Relaxed surfaces of Pt2Cu5Au11Pd2 (P4/mmm)

Miller indices refer to the conventional cell with roughly a = 4.0 Å, c = 19.4 Å. A slab's termination, or an adsorbate's site, needn't be the most stable one. Unless it was free, the lattice is the bulk crystal's, which may come from another functional.

A (115) slab (44 Au, 20 Cu, 8 Pd and 8 Pt atoms), relaxed in RPBE:
80
Lattice="5.8028 0 0 2.9014 24.3016 0 0 0 21.7212" pbc="T T F"
Au 1.452 1.939 7.21
Au 4.354 1.94 7.209
Au 2.904 4.489 7.242
Au 5.805 9.501 7.213
Au 1.468 11.984 7.25
Au 4.337 11.984 7.249
Pd 5.805 4.5 7.334
Au 1.445 7.049 7.254
Au 4.364 7.049 7.255
Au 2.903 14.519 7.298
Cu 2.903 9.502 7.447
Pd 5.805 14.557 7.404
Au 4.354 17.124 7.399
Au 7.256 17.123 7.399
Cu 2.903 23.895 7.399
Cu 5.806 23.886 7.415
Cu 2.903 19.428 7.612
Cu 5.805 19.427 7.619
Pt 4.348 21.686 7.611
Pt 7.261 21.685 7.611
Au 1.447 0.251 9.622
Au 4.358 0.252 9.622
Pd 2.902 2.788 9.634
Au 5.804 2.79 9.654
Au 1.452 5.336 9.689
Au 4.351 5.335 9.688
Au 2.902 7.799 9.677
Cu 5.803 7.808 9.661
Au 1.436 10.287 9.673
Au 4.368 10.287 9.672
Pd 2.902 12.827 9.687
Au 5.803 12.81 9.699
Au 4.349 15.374 9.749
Au 7.257 15.374 9.749
Cu 2.902 17.713 9.704
Cu 5.803 17.707 9.701
Cu 5.804 22.225 9.748
Pt 4.355 19.971 9.81
Pt 7.253 19.97 9.81
Cu 2.902 22.227 9.756
Pt 4.353 18.241 11.911
Pt 7.25 18.241 11.911
Au 2.901 1.099 12.022
Pd 5.802 1.083 12.035
Au 1.465 3.623 12.049
Au 4.336 3.623 12.049
Au 5.802 6.11 12.044
Au 1.449 8.574 12.033
Au 4.353 8.574 12.033
Cu 2.901 15.985 11.965
Cu 5.802 15.986 11.973
Cu 2.901 20.498 12.017
Cu 5.803 20.504 12.021
Au 4.349 22.837 11.972
Au 7.256 22.838 11.972
Cu 2.901 6.102 12.06
Au 2.9 11.119 12.067
Pd 5.802 11.121 12.087
Au 4.347 13.658 12.099
Au 7.258 13.658 12.099
Pt 4.345 16.526 14.11
Pt 7.257 16.526 14.11
Cu 2.9 18.783 14.109
Cu 5.8 18.785 14.102
Cu 5.801 4.407 14.274
Cu 2.9 14.316 14.322
Cu 5.8 14.325 14.307
Au 4.35 21.088 14.322
Au 7.252 21.087 14.322
Pd 5.801 23.654 14.317
Pd 2.899 9.41 14.388
Au 2.899 23.692 14.424
Au 1.433 1.926 14.471
Au 4.367 1.926 14.472
Au 2.899 4.409 14.509
Au 1.456 6.861 14.468
Au 4.341 6.861 14.466
Au 5.8 9.421 14.479
Au 1.449 11.971 14.512
Au 4.35 11.97 14.512

A (115) slab with H added as an adsorbate (44 Au, 20 Cu, 1 H, 8 Pd and 8 Pt atoms), relaxed in RPBE with the first 40 atoms held:
81
Lattice="5.8028 0 0 2.9014 24.3016 0 0 0 21.7212" pbc="T T F"
Au 1.452 1.939 5.96
Au 4.354 1.94 5.959
Au 2.904 4.489 5.992
Au 1.445 7.049 6.004
Au 4.364 7.049 6.005
Au 5.805 9.501 5.963
Au 1.468 11.984 6
Au 4.337 11.984 5.999
Au 2.903 14.519 6.048
Pd 5.805 4.5 6.084
Au 4.354 17.124 6.149
Au 7.256 17.123 6.149
Cu 2.903 23.895 6.149
Cu 2.903 9.502 6.197
Pd 5.805 14.557 6.154
Cu 5.806 23.886 6.165
Cu 2.903 19.428 6.362
Cu 5.805 19.427 6.369
Pt 4.348 21.686 6.361
Pt 7.261 21.685 6.361
Au 1.447 0.251 8.372
Au 4.358 0.252 8.372
Pd 2.902 2.788 8.384
Au 5.804 2.79 8.404
Au 1.452 5.336 8.439
Au 4.351 5.335 8.438
Au 2.902 7.799 8.427
Cu 5.803 7.808 8.411
Au 1.436 10.287 8.423
Au 4.368 10.287 8.422
Pd 2.902 12.827 8.437
Au 5.803 12.81 8.449
Au 4.349 15.374 8.499
Au 7.257 15.374 8.499
Cu 2.902 17.713 8.454
Cu 5.803 17.707 8.451
Cu 2.902 22.227 8.506
Cu 5.804 22.225 8.498
Pt 4.355 19.971 8.56
Pt 7.253 19.97 8.56
Cu 2.904 15.988 10.741
Cu 5.805 15.981 10.715
Pt 4.357 18.23 10.663
Pt 7.253 18.23 10.663
Au 4.351 22.825 10.724
Au 7.259 22.826 10.724
Au 2.905 1.082 10.779
Pd 5.806 1.071 10.788
Au 1.47 3.603 10.801
Au 4.34 3.603 10.801
Cu 2.904 6.083 10.811
Au 5.806 6.09 10.799
Au 1.45 8.559 10.783
Au 4.358 8.559 10.783
Au 2.905 11.107 10.817
Pd 5.806 11.11 10.838
Cu 2.904 20.483 10.77
Cu 5.806 20.496 10.772
Au 4.349 13.652 10.852
Au 7.263 13.652 10.852
Cu 2.906 18.767 12.848
Cu 5.806 18.788 12.847
Pt 4.41 16.495 12.908
Pt 7.203 16.496 12.908
Cu 5.808 4.371 13.025
Pd 2.905 9.371 13.134
Cu 2.905 14.261 13.086
Cu 5.807 14.254 13.081
Au 4.356 21.072 13.08
Au 7.259 21.072 13.08
Pd 5.806 23.632 13.073
Au 1.438 1.893 13.232
Au 4.374 1.893 13.233
Au 1.464 6.828 13.215
Au 4.347 6.828 13.216
Au 5.807 9.385 13.231
Au 2.905 23.664 13.178
Au 2.906 4.372 13.26
Au 1.457 11.925 13.265
Au 4.353 11.925 13.264
H 2.905 16.2 13.806

A (115) slab with H added as an adsorbate (44 Au, 20 Cu, 1 H, 8 Pd and 8 Pt atoms), relaxed in RPBE with the first 40 atoms held:
81
Lattice="5.8028 0 0 2.9014 24.3016 0 0 0 21.7212" pbc="T T F"
Au 1.452 1.939 5.96
Au 4.354 1.94 5.959
Au 2.904 4.489 5.992
Au 1.445 7.049 6.004
Au 4.364 7.049 6.005
Au 5.805 9.501 5.963
Au 1.468 11.984 6
Au 4.337 11.984 5.999
Au 2.903 14.519 6.048
Pd 5.805 4.5 6.084
Au 4.354 17.124 6.149
Au 7.256 17.123 6.149
Cu 2.903 23.895 6.149
Cu 2.903 9.502 6.197
Pd 5.805 14.557 6.154
Cu 5.806 23.886 6.165
Cu 2.903 19.428 6.362
Cu 5.805 19.427 6.369
Pt 4.348 21.686 6.361
Pt 7.261 21.685 6.361
Au 1.447 0.251 8.372
Au 4.358 0.252 8.372
Pd 2.902 2.788 8.384
Au 5.804 2.79 8.404
Au 1.452 5.336 8.439
Au 4.351 5.335 8.438
Au 2.902 7.799 8.427
Cu 5.803 7.808 8.411
Au 1.436 10.287 8.423
Au 4.368 10.287 8.422
Pd 2.902 12.827 8.437
Au 5.803 12.81 8.449
Au 4.349 15.374 8.499
Au 7.257 15.374 8.499
Cu 2.902 17.713 8.454
Cu 5.803 17.707 8.451
Cu 2.902 22.227 8.506
Cu 5.804 22.225 8.498
Pt 4.355 19.971 8.56
Pt 7.253 19.97 8.56
Cu 2.894 15.983 10.713
Cu 5.816 15.983 10.717
Pt 4.357 18.225 10.661
Pt 7.256 18.225 10.68
Au 4.352 22.818 10.726
Au 7.259 22.817 10.726
Au 2.905 1.075 10.78
Pd 5.807 1.064 10.788
Au 1.47 3.598 10.802
Au 4.34 3.597 10.802
Cu 2.903 6.08 10.811
Au 5.806 6.088 10.8
Au 1.45 8.562 10.784
Au 4.358 8.559 10.782
Au 2.908 11.112 10.816
Pd 5.806 11.116 10.837
Cu 2.903 20.478 10.771
Cu 5.806 20.485 10.773
Au 7.26 13.645 10.854
Au 4.352 13.668 10.883
Pt 4.354 16.509 12.841
Pt 7.259 16.487 12.9
Cu 2.902 18.758 12.859
Cu 5.812 18.762 12.853
Cu 5.807 4.361 13.026
Pd 2.909 9.369 13.136
Cu 2.919 14.272 13.128
Cu 5.796 14.282 13.113
Au 4.358 21.054 13.084
Au 7.258 21.059 13.084
Pd 5.806 23.62 13.077
Au 1.438 1.883 13.234
Au 4.373 1.881 13.234
Au 1.466 6.822 13.215
Au 4.346 6.824 13.217
Au 5.8 9.378 13.231
Au 2.905 23.651 13.179
Au 2.909 4.365 13.262
Au 1.454 11.899 13.255
Au 4.356 11.938 13.268
H 7.28 15.217 13.995

A (115) slab with O added as an adsorbate (44 Au, 20 Cu, 1 O, 8 Pd and 8 Pt atoms), relaxed in RPBE with the first 40 atoms held:
81
Lattice="5.8028 0 0 2.9014 24.3016 0 0 0 21.7212" pbc="T T F"
Au 1.452 1.939 5.96
Au 4.354 1.94 5.959
Au 2.904 4.489 5.992
Au 1.445 7.049 6.004
Au 4.364 7.049 6.005
Au 5.805 9.501 5.963
Au 1.468 11.984 6
Au 4.337 11.984 5.999
Au 2.903 14.519 6.048
Pd 5.805 4.5 6.084
Au 4.354 17.124 6.149
Au 7.256 17.123 6.149
Cu 2.903 23.895 6.149
Cu 2.903 9.502 6.197
Pd 5.805 14.557 6.154
Cu 5.806 23.886 6.165
Cu 2.903 19.428 6.362
Cu 5.805 19.427 6.369
Pt 4.348 21.686 6.361
Pt 7.261 21.685 6.361
Au 1.447 0.251 8.372
Au 4.358 0.252 8.372
Pd 2.902 2.788 8.384
Au 5.804 2.79 8.404
Au 1.452 5.336 8.439
Au 4.351 5.335 8.438
Au 2.902 7.799 8.427
Cu 5.803 7.808 8.411
Au 1.436 10.287 8.423
Au 4.368 10.287 8.422
Pd 2.902 12.827 8.437
Au 5.803 12.81 8.449
Au 4.349 15.374 8.499
Au 7.257 15.374 8.499
Cu 2.902 17.713 8.454
Cu 5.803 17.707 8.451
Cu 2.902 22.227 8.506
Cu 5.804 22.225 8.498
Pt 4.355 19.971 8.56
Pt 7.253 19.97 8.56
Pt 4.361 18.219 10.648
Cu 2.871 15.972 10.72
Cu 5.848 15.969 10.725
Pt 7.257 18.233 10.686
Au 4.353 22.819 10.723
Au 7.26 22.813 10.725
Au 2.906 1.069 10.78
Pd 5.807 1.06 10.788
Au 1.471 3.589 10.803
Au 4.34 3.587 10.802
Cu 2.904 6.066 10.809
Au 5.805 6.071 10.801
Au 1.452 8.541 10.782
Au 4.361 8.537 10.775
Au 2.918 11.094 10.807
Pd 5.807 11.094 10.821
Cu 2.906 20.48 10.767
Cu 5.807 20.486 10.771
Au 7.267 13.615 10.862
Au 4.361 13.675 10.941
Pt 4.363 16.515 12.808
Pt 7.268 16.584 12.901
Cu 2.926 18.777 12.858
Cu 5.8 18.781 12.855
Cu 5.808 4.326 13.031
Pd 2.917 9.289 13.136
Au 4.362 21.062 13.08
Au 7.261 21.064 13.084
Pd 5.809 23.614 13.08
Au 1.439 1.86 13.238
Au 4.376 1.86 13.239
Au 1.466 6.768 13.219
Au 4.348 6.77 13.224
Au 5.801 9.298 13.233
Au 1.462 11.777 13.226
Cu 2.988 14.199 13.198
Cu 5.764 14.212 13.188
Au 2.908 23.64 13.181
Au 2.909 4.326 13.272
Au 4.369 11.833 13.258
O 7.281 14.955 14.124

A (115) slab with O added as an adsorbate (44 Au, 20 Cu, 1 O, 8 Pd and 8 Pt atoms), relaxed in RPBE with the first 40 atoms held:
81
Lattice="5.8028 0 0 2.9014 24.3016 0 0 0 21.7212" pbc="T T F"
Au 1.452 1.939 5.96
Au 4.354 1.94 5.959
Au 2.904 4.489 5.992
Au 1.445 7.049 6.004
Au 4.364 7.049 6.005
Au 5.805 9.501 5.963
Au 1.468 11.984 6
Au 4.337 11.984 5.999
Au 2.903 14.519 6.048
Pd 5.805 4.5 6.084
Au 4.354 17.124 6.149
Au 7.256 17.123 6.149
Cu 2.903 23.895 6.149
Cu 2.903 9.502 6.197
Pd 5.805 14.557 6.154
Cu 5.806 23.886 6.165
Cu 2.903 19.428 6.362
Cu 5.805 19.427 6.369
Pt 4.348 21.686 6.361
Pt 7.261 21.685 6.361
Au 1.447 0.251 8.372
Au 4.358 0.252 8.372
Pd 2.902 2.788 8.384
Au 5.804 2.79 8.404
Au 1.452 5.336 8.439
Au 4.351 5.335 8.438
Au 2.902 7.799 8.427
Cu 5.803 7.808 8.411
Au 1.436 10.287 8.423
Au 4.368 10.287 8.422
Pd 2.902 12.827 8.437
Au 5.803 12.81 8.449
Au 4.349 15.374 8.499
Au 7.257 15.374 8.499
Cu 2.902 17.713 8.454
Cu 5.803 17.707 8.451
Cu 2.902 22.227 8.506
Cu 5.804 22.225 8.498
Pt 4.355 19.971 8.56
Pt 7.253 19.97 8.56
Pt 4.351 18.225 10.666
Pt 7.261 18.224 10.665
Au 4.35 22.859 10.716
Au 7.259 22.859 10.716
Au 2.903 1.113 10.776
Pd 5.804 1.098 10.787
Au 1.468 3.623 10.8
Au 4.338 3.623 10.801
Cu 2.902 6.093 10.813
Au 5.804 6.103 10.799
Au 1.449 8.56 10.785
Au 4.355 8.561 10.786
Au 2.903 11.094 10.821
Pd 5.804 11.097 10.838
Au 4.347 13.627 10.822
Au 7.261 13.628 10.823
Cu 2.904 15.972 10.762
Cu 5.804 15.969 10.757
Cu 2.903 20.498 10.777
Cu 5.806 20.515 10.759
Cu 5.808 18.89 12.804
Pt 4.45 16.523 12.945
Pt 7.16 16.521 12.945
Cu 2.905 18.912 12.887
Cu 5.805 4.401 13.029
Cu 2.903 14.264 13.01
Cu 5.804 14.275 13.005
Pd 2.901 9.383 13.14
Au 4.363 21.176 13.073
Au 7.25 21.177 13.075
Pd 5.804 23.706 13.073
Au 1.435 1.943 13.239
Au 4.372 1.943 13.24
Au 1.459 6.85 13.226
Au 4.346 6.85 13.225
Au 5.804 9.395 13.241
Au 2.902 23.731 13.184
Au 2.903 4.409 13.265
Au 1.45 11.937 13.262
Au 4.354 11.936 13.261
O 2.904 17.297 14.03

A (115) slab with O added as an adsorbate (44 Au, 20 Cu, 1 O, 8 Pd and 8 Pt atoms), relaxed in RPBE with the first 40 atoms held:
81
Lattice="5.8028 0 0 2.9014 24.3016 0 0 0 21.7212" pbc="T T F"
Au 1.452 1.939 5.96
Au 4.354 1.94 5.959
Au 2.904 4.489 5.992
Au 1.445 7.049 6.004
Au 4.364 7.049 6.005
Au 5.805 9.501 5.963
Au 1.468 11.984 6
Au 4.337 11.984 5.999
Au 2.903 14.519 6.048
Pd 5.805 4.5 6.084
Au 4.354 17.124 6.149
Au 7.256 17.123 6.149
Cu 2.903 23.895 6.149
Cu 2.903 9.502 6.197
Pd 5.805 14.557 6.154
Cu 5.806 23.886 6.165
Cu 2.903 19.428 6.362
Cu 5.805 19.427 6.369
Pt 4.348 21.686 6.361
Pt 7.261 21.685 6.361
Au 1.447 0.251 8.372
Au 4.358 0.252 8.372
Pd 2.902 2.788 8.384
Au 5.804 2.79 8.404
Au 1.452 5.336 8.439
Au 4.351 5.335 8.438
Au 2.902 7.799 8.427
Cu 5.803 7.808 8.411
Au 1.436 10.287 8.423
Au 4.368 10.287 8.422
Pd 2.902 12.827 8.437
Au 5.803 12.81 8.449
Au 4.349 15.374 8.499
Au 7.257 15.374 8.499
Cu 2.902 17.713 8.454
Cu 5.803 17.707 8.451
Cu 2.902 22.227 8.506
Cu 5.804 22.225 8.498
Pt 4.355 19.971 8.56
Pt 7.253 19.97 8.56
Cu 2.905 15.993 10.735
Pt 4.35 18.234 10.672
Pt 7.262 18.234 10.671
Au 4.352 22.849 10.724
Au 7.258 22.849 10.724
Au 2.904 1.098 10.778
Pd 5.806 1.09 10.789
Au 1.47 3.613 10.8
Au 4.337 3.614 10.801
Cu 2.903 6.092 10.809
Au 5.805 6.094 10.797
Au 1.449 8.561 10.782
Au 4.358 8.562 10.782
Au 2.904 11.106 10.807
Pd 5.805 11.112 10.831
Cu 5.805 16.004 10.757
Cu 2.904 20.511 10.761
Cu 5.806 20.514 10.756
Au 4.362 13.654 10.858
Au 7.248 13.655 10.859
Cu 2.906 18.86 12.843
Cu 5.807 18.866 12.811
Pt 4.27 16.585 12.948
Pt 7.344 16.585 12.948
Cu 5.806 4.375 13.027
Cu 2.904 14.257 13.046
Pd 2.905 9.351 13.137
Au 4.356 21.131 13.081
Au 7.258 21.131 13.082
Pd 5.807 23.672 13.083
Au 1.437 1.914 13.238
Au 4.373 1.914 13.239
Au 1.462 6.821 13.217
Au 4.346 6.822 13.217
Au 5.806 9.359 13.235
Au 1.461 11.882 13.245
Au 4.348 11.88 13.244
Cu 5.804 14.168 13.161
Au 2.905 23.7 13.184
Au 2.904 4.38 13.264
O 5.808 15.872 14.103
